Relaxed crystal structures

Na2HgGeTe4 (I-42m), relaxed in HSE06:
{"group": "I-42m", "cell": {"a": 8.25, "c": 7.147}, "sites": [["Na", "4c", 0, 0.5, 0], ["Hg", "2a", 0, 0, 0], ["Ge", "2b", 0, 0, 0.5], ["Te", "8i", 0.1774, 0.1774, 0.2796]]}

K2HgGeTe4 (I-42m), relaxed in HSE06:
{"group": "I-42m", "cell": {"a": 8.678, "c": 7.321}, "sites": [["K", "4c", 0, 0.5, 0], ["Hg", "2a", 0, 0, 0], ["Ge", "2b", 0, 0, 0.5], ["Te", "8i", 0.1661, 0.1661, 0.2781]]}

BaAu2GeSe4 (I222), relaxed in HSE06:
{"group": "I222", "cell": {"a": 6.687, "b": 8.22, "c": 8.386}, "sites": [["Ba", "2a", 0, 0, 0], ["Au", "4j", 0, 0.5, 0.1776], ["Ge", "2c", 0, 0, 0.5], ["Se", "8k", 0.1993, 0.169, 0.6673]]}

Li2MgGeTe4 (I-42m), relaxed in HSE06:
{"group": "I-42m", "cell": {"a": 6.247, "c": 12.644}, "sites": [["Li", "4d", 0, 0.5, 0.25], ["Mg", "2a", 0, 0, 0], ["Ge", "2b", 0, 0, 0.5], ["Te", "8i", 0.2335, 0.2335, 0.3754]]}
